Relaxed point defects in Ba4Hf2C2O7 (P4/nmm)

Each is one defect in a periodic cell, named by the atoms that it adds and removes. Nearby atoms may have rearranged, and its site needn't be the most stable one. Unless it was free, the lattice is the bulk crystal's, which may come from another functional.

One C vacancy (Ba32C15Hf16O56, charge -1, atomic moments summing to 0.5 μB), loosely relaxed in r2SCAN:
119
Lattice="11.8049 0 0 0 11.8049 0 0 0 15.3163" pbc="T T T"
O 1.469 1.475 0.033
O 7.383 1.476 0.032
Ba 10.329 1.476 0.012
Ba 1.479 4.422 0
Ba 7.375 4.424 0
O 1.483 7.378 0.027
O 7.368 7.377 0.026
Ba 10.328 7.379 0.004
Ba 7.373 10.331 0.007
O 0.007 0.006 2.108
O 2.947 0.006 2.092
O 5.904 0.008 2.09
O 8.848 0.008 2.108
Hf 1.482 1.476 2.118
Hf 7.371 1.475 2.119
O 0.006 2.944 2.109
O 2.949 2.945 2.089
O 5.906 2.945 2.092
O 8.846 2.945 2.106
Hf 4.427 4.419 2.131
Hf 10.329 4.424 2.138
O 0.006 5.91 2.095
O 2.946 5.907 2.1
O 5.909 5.906 2.1
O 8.846 5.909 2.096
Hf 1.477 7.378 2.106
Hf 7.377 7.38 2.106
O 0.007 8.848 2.095
O 5.906 8.849 2.101
O 8.848 8.846 2.092
O 2.945 8.851 2.099
Hf 4.428 10.337 2.13
Hf 10.328 10.332 2.139
Ba 4.426 7.379 4.045
Ba 4.427 1.476 4.127
Ba 10.327 1.475 4.103
Ba 1.475 4.419 4.055
O 4.426 4.405 4.132
Ba 7.378 4.419 4.059
O 10.328 4.433 4.131
Ba 10.329 7.38 4.056
Ba 1.475 10.335 4.062
Ba 7.379 10.337 4.052
O 10.329 10.324 4.132
O 4.426 10.352 4.131
O 1.514 1.476 4.254
O 7.34 1.476 4.254
O 1.477 7.377 4.258
O 7.377 7.378 4.258
Ba 1.508 7.384 6.913
Ba 7.345 7.378 6.914
Ba 1.576 1.471 7.004
Ba 7.278 1.477 7.005
C 1.463 4.449 7.03
C 7.387 4.45 7.03
C 4.427 7.378 7.007
C 10.329 7.378 7.039
C 1.465 10.306 7.03
C 7.39 10.307 7.032
C 10.329 1.476 7.068
C 4.426 1.477 7.818
C 10.329 1.476 8.324
Ba 4.43 4.195 8.305
C 1.449 4.431 8.284
C 7.405 4.429 8.284
C 4.426 7.378 8.262
C 10.329 7.378 8.293
C 1.448 10.327 8.284
C 7.404 10.325 8.286
Ba 4.425 10.561 8.305
Ba 10.325 4.411 8.429
Ba 10.331 10.345 8.429
O 4.426 4.384 11.069
O 10.329 4.429 11.072
O 10.328 10.328 11.072
O 4.427 10.372 11.069
O 1.468 1.477 11.201
Ba 4.426 1.476 11.155
O 7.388 1.475 11.201
O 1.466 7.378 11.192
Ba 4.426 7.379 11.208
O 7.388 7.378 11.192
Ba 10.328 1.475 11.287
Ba 1.488 4.422 11.268
Ba 7.367 4.421 11.263
Ba 10.328 7.38 11.281
Ba 1.487 10.333 11.265
Ba 7.368 10.334 11.261
Hf 1.484 1.476 13.194
Hf 7.37 1.476 13.193
O 2.954 2.956 13.239
O 5.899 2.957 13.234
O 8.859 2.959 13.238
O 11.798 2.958 13.235
Hf 4.426 4.417 13.2
Hf 10.329 4.426 13.224
O 2.96 5.897 13.215
O 5.893 5.896 13.215
O 8.859 5.897 13.233
O 11.799 5.898 13.235
Hf 1.481 7.379 13.184
Hf 7.372 7.378 13.184
O 2.96 8.86 13.218
O 5.894 8.861 13.214
O 8.857 8.86 13.237
O 11.799 8.859 13.234
Hf 4.425 10.338 13.2
Hf 10.329 10.33 13.223
O 2.954 11.8 13.234
O 5.9 11.798 13.236
O 8.858 11.796 13.237
O 11.799 11.798 13.236
Ba 4.426 1.475 15.314
O 4.428 4.433 15.295
O 10.33 4.426 15.304
Ba 4.427 7.38 15.308
Ba 1.48 10.333 15.315
O 4.427 10.325 15.295
O 10.33 10.332 15.304

One O vacancy (Ba32C16Hf16O55, charge +2), relaxed in r2SCAN:
119
Lattice="11.8049 0 0 0 11.8049 0 0 0 15.3163" pbc="T T T"
Ba 4.415 1.463 0.007
Ba 1.467 4.412 0.01
O 4.417 4.415 0.005
Ba 7.36 4.413 0.005
Ba 4.415 7.36 0.008
O 10.319 10.318 0.009
O 1.391 1.391 0.063
O 7.432 1.394 0.06
O 1.395 7.429 0.06
O 7.435 7.432 0.063
Hf 10.318 10.316 1.928
Hf 1.457 1.456 2.128
Hf 7.372 1.454 2.128
O 2.924 2.921 2.088
O 5.906 2.922 2.086
O 8.841 2.926 2.091
O 11.791 2.925 2.094
Hf 4.415 4.414 2.122
Hf 10.316 4.413 2.093
O 2.924 5.904 2.087
O 5.908 5.905 2.089
O 8.843 5.903 2.092
O 11.791 5.901 2.093
Hf 1.456 7.37 2.128
Hf 7.372 7.372 2.129
O 2.927 8.839 2.091
O 5.905 8.841 2.093
Hf 4.415 10.314 2.092
O 2.926 11.79 2.095
O 5.902 11.791 2.094
O 8.89 8.887 2.333
O 11.745 8.883 2.323
O 8.885 11.743 2.323
O 11.746 11.743 2.338
Ba 4.414 1.5 4.063
Ba 10.314 1.663 4.065
Ba 1.501 4.412 4.061
O 4.416 4.414 4.116
Ba 7.329 4.412 4.06
O 10.317 4.417 4.115
Ba 10.316 7.164 4.066
Ba 4.415 7.326 4.058
Ba 1.667 10.312 4.063
O 4.418 10.316 4.114
Ba 7.167 10.313 4.066
O 1.493 1.491 4.269
O 7.34 1.488 4.267
O 1.49 7.338 4.268
O 7.338 7.334 4.271
Ba 1.472 1.469 6.915
Ba 7.36 1.468 6.914
Ba 1.468 7.36 6.915
Ba 7.362 7.36 6.916
C 4.417 1.441 7.044
C 10.316 1.367 7.016
C 1.441 4.415 7.045
C 7.395 4.412 7.044
C 4.413 7.391 7.045
C 10.318 7.495 7.012
C 1.366 10.315 7.016
C 7.499 10.317 7.014
C 4.415 1.466 8.299
C 10.327 1.463 8.268
C 1.466 4.413 8.3
C 7.365 4.42 8.299
C 10.321 7.346 8.259
C 4.422 7.361 8.3
C 1.463 10.325 8.267
C 7.35 10.319 8.26
Ba 10.319 4.412 8.442
Ba 4.412 10.317 8.442
Ba 4.415 4.413 8.453
Ba 10.318 10.315 8.477
O 4.416 4.413 11.112
O 10.318 4.411 11.082
O 4.413 10.317 11.083
O 10.315 10.314 11.07
O 1.464 1.464 11.214
O 7.375 1.466 11.213
O 1.467 7.372 11.214
O 7.378 7.375 11.214
Ba 4.412 1.474 11.289
Ba 10.316 1.489 11.263
Ba 1.476 4.41 11.284
Ba 7.355 4.412 11.288
Ba 10.316 7.336 11.261
Ba 4.414 7.353 11.285
Ba 1.49 10.313 11.265
Ba 7.337 10.314 11.258
Hf 10.317 10.316 13.133
Hf 1.459 1.456 13.196
Hf 7.371 1.456 13.195
O 11.783 2.94 13.249
Hf 4.416 4.413 13.248
Hf 10.317 4.412 13.206
O 8.855 5.887 13.248
O 11.782 5.887 13.248
Hf 1.458 7.37 13.196
Hf 7.371 7.369 13.196
O 5.89 8.852 13.248
O 8.858 8.857 13.242
O 11.777 8.856 13.233
Hf 4.415 10.316 13.207
O 2.942 11.781 13.249
O 5.891 11.78 13.248
O 8.858 11.776 13.233
O 11.777 11.777 13.233
O 2.94 2.939 13.282
O 5.891 2.938 13.274
O 8.854 2.939 13.254
O 2.94 5.889 13.273
O 5.89 5.89 13.273
O 2.942 8.851 13.254
Ba 10.312 1.52 15.28
O 10.321 4.415 15.3
Ba 10.319 7.305 15.277
Ba 1.522 10.311 15.278
O 4.417 10.319 15.301
Ba 7.306 10.317 15.28

One interstitial Ba atom (Ba33C16Hf16O56, charge +1, atomic moments summing to 0.4 μB), loosely relaxed in r2SCAN:
121
Lattice="11.8049 0 0 0 11.8049 0 0 0 15.3163" pbc="T T T"
O 7.355 1.458 0.015
O 4.418 4.419 0.026
Ba 7.326 4.403 0.001
Ba 4.403 7.326 0.002
O 7.33 7.33 0.03
O 1.458 7.355 0.016
O 2.93 2.931 1.994
O 11.735 5.927 2.041
O 5.928 11.734 2.04
O 0.005 0.006 2.112
Hf 7.396 1.441 2.073
Hf 1.486 1.487 2.098
O 5.875 2.895 2.14
O 8.82 2.92 2.057
O 11.789 2.948 2.051
Hf 10.253 4.405 2.052
O 2.894 5.875 2.14
O 8.792 5.87 2.058
Hf 7.341 7.34 2.102
Hf 1.441 7.397 2.073
O 2.921 8.82 2.057
O 5.87 8.792 2.058
O 8.825 8.825 2.074
O 11.799 8.856 2.063
Hf 4.405 10.254 2.052
Hf 10.328 10.328 2.114
O 2.948 11.789 2.052
O 8.857 11.799 2.063
Hf 4.371 4.371 2.176
O 5.861 5.861 2.185
Ba 4.618 1.124 3.932
Ba 1.126 4.615 3.935
Ba 7.386 4.378 4.049
Ba 4.378 7.386 4.049
Ba 10.272 7.418 4.033
Ba 7.417 10.273 4.033
Ba 10.388 1.461 4.104
O 10.274 4.409 4.063
O 4.409 10.274 4.063
O 10.304 10.304 4.107
Ba 1.461 10.388 4.103
O 7.385 1.404 4.22
O 1.571 1.571 4.175
O 4.281 4.281 4.221
O 1.404 7.384 4.22
O 7.369 7.369 4.25
Ba 2.941 2.944 5.918
Ba 7.417 1.431 6.878
Ba 7.335 7.335 6.892
Ba 1.429 7.415 6.878
C 7.335 4.366 7.036
C 4.365 7.335 7.036
C 10.275 7.402 7.025
C 7.402 10.276 7.026
C 4.635 1.153 7.102
C 10.305 1.474 7.088
C 1.153 4.635 7.103
C 1.474 10.305 7.088
C 10.323 1.449 8.343
C 4.251 1.513 8.258
C 1.513 4.252 8.259
C 7.338 4.425 8.29
C 4.425 7.339 8.29
C 10.27 7.367 8.28
C 1.45 10.323 8.343
C 7.367 10.27 8.28
Ba 10.283 4.438 8.391
Ba 4.438 10.285 8.391
Ba 10.289 10.29 8.4
Ba 1.393 1.394 8.659
Ba 4.487 4.487 8.662
O 1.452 1.452 11.109
O 4.428 4.428 11.136
O 10.3 4.425 11.064
O 4.425 10.3 11.064
O 10.291 10.291 11.065
O 7.332 1.471 11.208
O 1.472 7.332 11.208
O 7.352 7.352 11.208
Ba 4.49 1.446 11.297
Ba 10.201 1.454 11.313
Ba 7.378 4.425 11.299
Ba 1.445 4.489 11.299
Ba 4.425 7.377 11.298
Ba 10.285 7.357 11.265
Ba 1.453 10.201 11.311
Ba 7.358 10.286 11.265
Hf 1.454 1.454 13.191
Hf 7.352 1.454 13.21
O 2.932 2.932 13.198
O 8.835 2.937 13.225
O 11.785 2.935 13.173
Hf 10.306 4.409 13.2
O 8.839 5.878 13.229
O 11.776 5.877 13.232
Hf 1.453 7.351 13.21
Hf 7.354 7.354 13.2
O 2.936 8.835 13.225
O 5.878 8.839 13.228
O 8.838 8.837 13.247
O 11.777 8.833 13.225
Hf 4.409 10.306 13.199
Hf 10.308 10.308 13.208
O 2.935 11.785 13.173
O 5.877 11.776 13.232
O 8.833 11.777 13.225
O 11.783 11.782 13.172
O 5.871 2.934 13.26
Hf 4.406 4.406 13.265
O 2.935 5.871 13.26
O 5.874 5.874 13.251
O 1.441 1.441 15.284
Ba 4.406 1.45 15.313
Ba 10.329 1.449 15.309
Ba 1.45 4.406 15.311
O 10.304 4.396 15.268
Ba 10.294 7.37 15.311
Ba 1.448 10.33 15.31
O 4.396 10.304 15.268
Ba 7.371 10.294 15.311
O 10.33 10.331 15.281

One interstitial Hf atom (Ba32C16Hf17O56, charge +2), loosely relaxed in r2SCAN:
121
Lattice="11.8049 0 0 0 11.8049 0 0 0 15.3163" pbc="T T T"
Ba 4.422 1.439 0.009
O 1.485 1.483 0.039
O 7.361 1.482 0.038
Ba 10.322 1.456 0.008
Ba 1.434 4.421 0.012
Ba 7.408 4.419 0.011
O 1.485 7.36 0.038
Ba 4.421 7.409 0.013
O 7.361 7.36 0.039
Ba 10.325 7.385 0.004
Ba 1.453 10.321 0.004
Ba 7.386 10.322 0.006
O 4.419 4.423 0.065
O 0 0.001 2.08
O 2.947 0.002 2.093
O 5.895 0.003 2.092
O 8.84 0.002 2.084
Hf 1.466 1.467 2.117
Hf 7.374 1.468 2.116
O 0.002 2.946 2.092
O 8.84 2.946 2.095
Hf 4.42 4.42 2.056
Hf 10.323 4.42 2.111
O 0.002 5.897 2.092
O 8.841 5.897 2.094
Hf 1.467 7.375 2.115
Hf 7.374 7.375 2.117
O -0.001 8.841 2.083
O 2.945 8.84 2.093
O 5.897 8.84 2.093
O 8.842 8.841 2.083
Hf 4.421 10.322 2.112
Hf 10.322 10.324 2.126
O 2.953 2.953 2.188
O 5.889 2.954 2.184
O 2.954 5.889 2.185
O 5.888 5.888 2.186
Ba 4.419 1.321 4.038
Ba 1.318 4.418 4.037
Ba 7.521 4.423 4.041
Ba 4.423 7.523 4.036
Ba 10.327 1.442 4.061
O 10.325 4.422 4.124
Ba 10.321 7.4 4.063
Ba 1.44 10.326 4.058
O 4.422 10.325 4.126
Ba 7.4 10.321 4.057
O 10.324 10.324 4.123
O 4.42 4.421 4.212
O 1.456 1.454 4.255
O 7.386 1.455 4.253
O 1.456 7.388 4.252
O 7.387 7.39 4.255
Hf 4.414 4.418 6.076
Ba 1.495 1.498 6.938
Ba 7.346 1.503 6.932
Ba 1.5 7.342 6.932
Ba 7.344 7.339 6.935
C 10.319 1.57 7.04
C 4.418 2.314 6.966
C 2.31 4.419 6.967
C 6.514 4.419 6.966
C 4.417 6.521 6.966
C 10.325 7.27 7.04
C 1.573 10.32 7.039
C 7.269 10.325 7.04
C 4.42 1.444 7.892
C 1.453 4.419 7.905
C 7.412 4.421 7.865
C 4.422 7.406 7.878
C 10.326 1.452 8.289
C 10.322 7.392 8.289
C 1.455 10.325 8.289
C 7.391 10.323 8.29
Ba 10.323 4.419 8.437
Ba 4.422 10.323 8.436
Ba 10.326 10.326 8.419
Ba 4.422 4.421 8.996
O 10.323 4.424 11.072
O 4.422 10.322 11.072
O 10.324 10.323 11.068
O 1.535 1.534 11.203
O 7.302 1.539 11.203
O 1.536 7.307 11.204
O 7.3 7.302 11.203
Ba 4.421 1.397 11.292
Ba 10.323 1.454 11.269
Ba 1.396 4.42 11.291
O 4.426 4.423 11.26
Ba 7.445 4.42 11.291
Ba 4.422 7.443 11.291
Ba 10.322 7.388 11.272
Ba 1.451 10.323 11.276
Ba 7.388 10.321 11.274
Hf 1.478 1.477 13.202
Hf 7.363 1.478 13.203
O 8.848 2.96 13.222
O 11.798 2.96 13.223
Hf 10.322 4.421 13.233
O 8.848 5.881 13.222
O 11.798 5.881 13.224
Hf 1.476 7.364 13.203
Hf 7.364 7.364 13.203
O 2.962 8.847 13.223
O 5.881 8.848 13.222
O 8.847 8.847 13.212
O 11.798 8.846 13.213
Hf 4.421 10.323 13.233
Hf 10.323 10.323 13.209
O 2.962 11.799 13.222
O 5.881 11.798 13.224
O 8.847 11.8 13.211
O 11.798 11.801 13.216
O 2.955 2.956 13.292
O 5.887 2.957 13.295
Hf 4.422 4.421 13.313
O 2.956 5.888 13.291
O 5.886 5.887 13.298
O 10.324 4.421 15.3
O 4.421 10.325 15.3
O 10.321 10.323 15.286

One interstitial Hf atom (Ba32C16Hf17O56, charge +4), loosely relaxed in r2SCAN:
121
Lattice="11.8049 0 0 0 11.8049 0 0 0 15.3163" pbc="T T T"
O 7.333 1.47 0.006
O 4.358 4.358 0.045
O 1.468 7.335 0.005
O 7.32 7.321 0.018
Hf 1.463 1.464 1.8
O 8.804 2.916 2.046
Hf 10.252 4.399 2.036
O 8.794 5.856 2.026
O 11.745 5.896 2.019
O 2.914 8.807 2.046
O 5.855 8.795 2.026
O 8.826 8.826 2.029
O 11.802 8.845 2.043
Hf 4.398 10.253 2.036
O 5.893 11.747 2.019
O 8.844 11.802 2.043
O 2.893 0.006 2.118
Hf 7.358 1.437 2.059
O 0.004 2.893 2.116
Hf 4.358 4.36 2.055
Hf 7.339 7.34 2.071
Hf 1.437 7.359 2.059
Hf 10.316 10.317 2.088
O 0.035 0.036 2.199
O 2.888 2.888 2.17
O 5.833 2.893 2.171
O 2.891 5.834 2.171
O 5.834 5.834 2.184
Ba 1.108 4.536 3.949
Ba 4.536 1.111 3.954
Ba 10.255 1.44 4.024
Ba 7.418 4.399 4.019
Ba 4.398 7.418 4.017
Ba 10.273 7.401 4.001
Ba 1.438 10.255 4.027
Ba 7.4 10.273 3.999
O 10.287 4.4 4.051
O 4.399 10.288 4.051
O 10.29 10.292 4.078
O 7.38 1.402 4.223
O 1.402 7.38 4.223
O 7.376 7.377 4.204
O 4.311 4.312 4.317
O 2.258 2.257 5.192
Hf 3.483 3.487 5.823
Ba 7.392 7.392 6.834
Ba 7.47 1.465 6.873
Ba 1.465 7.473 6.872
C 10.333 1.533 7.019
C 7.25 4.415 7.01
C 4.415 7.247 7.008
C 10.341 7.306 6.987
C 1.533 10.334 7.018
C 7.305 10.342 6.987
C 4.543 2.098 7.166
C 2.09 4.546 7.162
C 4.54 1.446 8.232
C 7.444 4.447 8.25
C 1.453 4.538 8.237
C 4.448 7.441 8.248
C 10.358 7.391 8.24
C 7.391 10.358 8.239
Ba 1.475 1.473 8.311
C 10.418 1.492 8.271
C 1.492 10.417 8.27
Ba 10.278 4.468 8.438
Ba 4.467 10.277 8.438
Ba 10.302 10.3 8.381
Ba 4.677 4.679 8.778
O 1.509 1.51 10.944
O 10.282 4.434 11.045
O 4.435 10.283 11.046
O 10.285 10.286 11.033
O 4.428 4.428 11.147
O 7.333 1.49 11.189
Ba 10.191 1.45 11.243
O 1.489 7.332 11.189
O 7.315 7.315 11.205
Ba 10.279 7.37 11.244
Ba 1.45 10.191 11.245
Ba 7.37 10.279 11.244
Ba 4.528 1.436 11.267
Ba 7.414 4.424 11.308
Ba 1.436 4.528 11.266
Ba 4.423 7.414 11.307
Hf 1.46 1.46 12.993
O 11.796 2.932 13.095
O 2.932 11.797 13.095
O 11.793 11.796 13.082
Hf 7.356 1.453 13.184
O 2.928 2.929 13.158
O 8.837 2.935 13.212
Hf 4.403 4.402 13.229
Hf 10.311 4.403 13.177
O 8.841 5.868 13.23
O 11.784 5.869 13.211
Hf 1.452 7.357 13.184
Hf 7.351 7.352 13.196
O 2.935 8.837 13.213
O 5.868 8.841 13.231
O 8.838 8.839 13.229
O 11.779 8.834 13.207
Hf 4.403 10.312 13.177
Hf 10.312 10.313 13.168
O 5.87 11.784 13.211
O 8.834 11.781 13.207
O 5.865 2.932 13.256
O 2.931 5.865 13.256
O 5.863 5.864 13.279
O 1.445 1.446 15.194
Ba 4.452 1.416 15.238
Ba 10.26 1.443 15.236
Ba 1.416 4.453 15.242
Ba 1.442 10.262 15.235
O 10.347 4.343 15.257
Ba 7.351 4.405 15.278
Ba 4.403 7.351 15.281
Ba 10.291 7.368 15.281
O 4.343 10.348 15.257
Ba 7.368 10.293 15.283
O 10.373 10.373 15.259

One interstitial Hf atom (Ba32C16Hf17O56, charge +1, atomic moments summing to 0.5 μB), loosely relaxed in r2SCAN:
121
Lattice="11.8049 0 0 0 11.8049 0 0 0 15.3163" pbc="T T T"
Ba 4.423 1.441 0.012
O 1.484 1.484 0.041
O 7.366 1.48 0.039
Ba 10.327 1.455 0.014
Ba 1.441 4.422 0.011
Ba 7.398 4.42 0.011
O 1.481 7.364 0.038
Ba 4.42 7.399 0.01
O 7.362 7.362 0.041
Ba 10.322 7.384 0.012
Ba 1.455 10.328 0.013
Ba 7.384 10.323 0.013
O 4.419 4.42 0.065
O 0.001 0.002 2.088
O 2.946 0.003 2.098
O 5.898 0.001 2.095
O 8.844 -0.001 2.083
Hf 1.47 1.47 2.126
Hf 7.376 1.465 2.121
O 0.002 2.946 2.097
O 8.842 2.944 2.095
Hf 4.421 4.421 2.075
Hf 10.323 4.421 2.116
O 0.001 5.898 2.094
O 8.84 5.897 2.098
Hf 1.466 7.376 2.121
Hf 7.372 7.372 2.126
O 2.945 8.842 2.095
O 5.896 8.84 2.097
O 8.842 8.841 2.089
O 11.804 8.844 2.082
Hf 4.421 10.324 2.115
Hf 10.323 10.324 2.114
O 2.953 2.954 2.177
O 5.894 2.951 2.169
O 2.95 5.893 2.169
O 5.89 5.89 2.177
Ba 4.428 1.334 4.05
Ba 10.327 1.444 4.077
Ba 1.334 4.428 4.051
Ba 7.507 4.413 4.055
O 10.325 4.421 4.126
Ba 10.321 7.399 4.077
Ba 4.413 7.506 4.052
Ba 1.442 10.327 4.076
O 4.422 10.323 4.126
Ba 7.399 10.321 4.075
O 10.325 10.325 4.109
O 7.394 1.448 4.247
O 4.42 4.42 4.201
O 1.448 7.394 4.246
O 1.457 1.458 4.258
O 7.384 7.384 4.257
Hf 4.417 4.42 6.111
Ba 1.519 1.52 6.97
Ba 7.339 1.502 6.959
C 10.332 1.559 7.041
C 4.445 2.325 6.962
C 2.317 4.446 6.96
C 6.511 4.394 6.96
C 4.393 6.517 6.959
Ba 1.499 7.34 6.959
Ba 7.323 7.32 6.969
C 10.314 7.281 7.041
C 1.56 10.333 7.04
C 7.28 10.314 7.041
C 4.442 1.401 7.847
C 7.446 4.399 7.833
C 4.398 7.444 7.841
C 1.402 4.442 7.854
C 10.339 1.442 8.29
C 10.307 7.4 8.29
C 1.443 10.339 8.29
C 7.402 10.308 8.29
Ba 10.324 4.421 8.406
Ba 4.421 10.326 8.407
Ba 10.324 10.324 8.401
Ba 4.417 4.422 8.943
O 10.323 4.423 11.082
O 4.424 10.324 11.081
O 10.325 10.325 11.069
O 1.533 1.535 11.204
O 7.315 1.525 11.21
O 4.427 4.421 11.249
O 1.521 7.318 11.209
O 7.301 7.302 11.203
Ba 4.429 1.41 11.278
Ba 10.324 1.456 11.27
Ba 1.409 4.427 11.277
Ba 7.431 4.411 11.279
Ba 4.413 7.433 11.28
Ba 10.324 7.385 11.274
Ba 1.457 10.323 11.272
Ba 7.385 10.323 11.274
Hf 1.481 1.481 13.203
Hf 7.364 1.477 13.208
O 8.848 2.958 13.229
O 11.799 2.96 13.226
Hf 10.323 4.421 13.23
O 8.847 5.882 13.226
O 11.799 5.882 13.229
Hf 1.477 7.364 13.208
Hf 7.36 7.36 13.203
O 2.959 8.848 13.229
O 5.882 8.847 13.227
O 8.847 8.847 13.213
O 11.798 8.849 13.219
Hf 4.421 10.323 13.229
Hf 10.323 10.323 13.205
O 2.96 11.8 13.226
O 5.882 11.799 13.229
O 8.849 11.798 13.217
O 11.799 11.8 13.216
O 2.955 2.955 13.295
O 5.889 2.954 13.293
Hf 4.421 4.421 13.299
O 2.954 5.889 13.289
O 5.887 5.886 13.298
O 10.322 4.421 15.302
O 4.42 10.323 15.302
O 10.322 10.323 15.279

One interstitial C atom (Ba32C17Hf16O56, charge +2), loosely relaxed in r2SCAN:
121
Lattice="11.8049 0 0 0 11.8049 0 0 0 15.3163" pbc="T T T"
O 7.358 1.45 0.004
Ba 10.259 1.45 -0.001
O 1.449 7.357 0.004
O 7.365 7.365 0.003
O 2.919 2.92 2.048
O 11.798 2.915 2.045
O 5.886 5.885 2.042
O 2.915 11.798 2.045
O 11.803 11.803 2.031
Hf 1.459 1.46 2.108
Hf 7.375 1.46 2.082
O 5.896 2.925 2.062
O 8.843 2.919 2.056
Hf 4.406 4.407 2.098
Hf 10.315 4.403 2.105
O 2.924 5.896 2.062
O 8.838 5.886 2.062
O 11.796 5.895 2.078
Hf 1.46 7.375 2.082
Hf 7.36 7.36 2.072
O 2.919 8.844 2.055
O 5.887 8.839 2.062
O 8.838 8.84 2.093
O 11.802 8.844 2.082
Hf 4.403 10.315 2.105
Hf 10.32 10.321 2.125
O 5.896 11.796 2.079
O 8.844 11.803 2.083
Ba 4.476 1.461 3.999
Ba 10.315 1.474 4.032
Ba 7.356 4.419 4.023
Ba 1.461 4.477 4
Ba 4.42 7.358 4.021
Ba 10.308 7.351 4.031
Ba 1.474 10.315 4.028
Ba 7.35 10.308 4.033
O 4.388 4.389 4.083
O 10.333 4.351 4.098
O 4.351 10.334 4.098
O 10.383 10.381 4.126
O 1.433 1.433 4.174
O 7.409 1.466 4.233
O 1.467 7.411 4.234
O 7.356 7.356 4.213
Ba 1.704 1.707 6.69
Ba 7.467 1.485 6.899
Ba 7.382 7.383 6.855
Ba 1.485 7.467 6.901
C 4.551 1.508 6.984
C 7.431 4.439 7.006
C 1.509 4.55 6.984
C 4.438 7.431 7.006
C 10.337 7.405 7.007
C 7.402 10.335 7.008
C 10.421 1.54 7.8
C 1.542 10.419 7.814
C 4.512 1.507 8.238
C 1.507 4.514 8.238
C 7.411 4.401 8.26
C 4.404 7.409 8.261
C 10.36 7.372 8.262
C 7.374 10.361 8.262
Ba 10.357 4.441 8.399
Ba 4.462 4.461 8.416
Ba 4.443 10.356 8.401
Ba 10.287 10.288 8.479
C 11.381 1.225 8.572
C 1.222 11.385 8.576
C 0.684 0.689 9.274
O 1.196 1.205 10.442
O 4.443 4.441 11.038
O 10.289 4.412 11.038
O 4.413 10.289 11.038
O 10.252 10.251 11.068
Ba 4.499 1.441 11.212
O 7.357 1.453 11.183
Ba 1.443 4.498 11.215
O 1.452 7.36 11.183
Ba 4.421 7.36 11.25
O 7.36 7.36 11.191
Ba 10.174 1.435 11.273
Ba 7.361 4.42 11.252
Ba 10.274 7.345 11.26
Ba 1.436 10.176 11.276
Ba 7.346 10.274 11.257
O 2.883 2.88 12.986
O 11.795 2.884 13.052
O 2.885 11.797 13.051
O 11.789 11.79 13.103
Hf 7.343 1.449 13.183
O 5.855 2.919 13.206
O 8.836 2.926 13.216
Hf 4.395 4.394 13.173
Hf 10.305 4.395 13.185
O 2.921 5.857 13.206
O 5.861 5.861 13.226
O 8.84 5.861 13.221
O 11.779 5.859 13.204
Hf 1.449 7.342 13.183
Hf 7.349 7.35 13.18
O 2.926 8.835 13.216
O 5.861 8.841 13.22
O 8.832 8.835 13.24
O 11.775 8.834 13.217
Hf 4.394 10.306 13.185
Hf 10.295 10.295 13.21
O 5.858 11.78 13.204
O 8.833 11.775 13.217
Hf 1.434 1.434 13.302
O 1.47 1.47 15.244
O 4.343 4.344 15.246
Ba 4.458 1.451 15.313
Ba 7.355 4.411 15.291
O 10.356 4.369 15.257
Ba 1.451 4.457 15.309
Ba 4.411 7.356 15.293
Ba 10.3 7.357 15.299
Ba 1.449 10.259 15.314
Ba 7.355 10.302 15.3
O 10.332 10.333 15.279
O 4.367 10.357 15.258
